Relaxed surfaces of YC (C2/m)

Miller indices refer to the conventional cell with roughly a = 7.2 Å, b = 3.5 Å, c = 6.7 Å, beta = 118.6°. A slab's termination, or an adsorbate's site, needn't be the most stable one. Unless it was free, the lattice is the bulk crystal's, which may come from another functional.

A (001) slab (6 C and 6 Y atoms), relaxed in r2SCAN+rVV10:
12
Lattice="3.542 0 0 -1.771 3.6934 0 0 0 29.9609" pbc="T T F"
Y 0 0.709 7.704
C 0 2.765 8.667
C 1.771 0.225 9.375
Y 1.771 2.28 10.389
Y 1.771 0.313 13.605
C 1.771 2.369 14.637
C 1.771 3.518 15.324
Y 0 1.88 16.356
Y 1.771 3.606 19.572
C 0 1.968 20.586
C 0 3.122 21.294
Y 1.771 1.484 22.257

A (111) slab (12 C and 12 Y atoms), relaxed in r2SCAN+rVV10:
24
Lattice="4.0961 0 0 1.4608 7.539 0 0 0 28.0066" pbc="T T F"
Y 4.664 3.804 7.748
C 2.484 5.101 7.688
C 3.5 5.965 7.675
Y 5.42 7.276 7.803
C 0.502 0.397 10.201
Y 3.18 5.721 10.242
Y 2.363 1.762 10.266
C 5.036 7.065 10.272
Y 0.197 0.192 12.702
C 3.088 2.406 12.714
C 2.057 1.552 12.75
Y 0.853 3.762 12.798
Y 2.745 2.121 15.208
C 4.606 3.476 15.293
C 1.541 4.33 15.256
Y 3.401 5.691 15.304
Y 1.235 4.12 17.741
C 4.119 6.356 17.735
Y 0.418 0.161 17.764
C 3.096 5.486 17.806
Y 3.735 6.145 20.203
C 1.114 0.781 20.319
Y 3.03 2.078 20.258
C 1.558 7.456 20.332
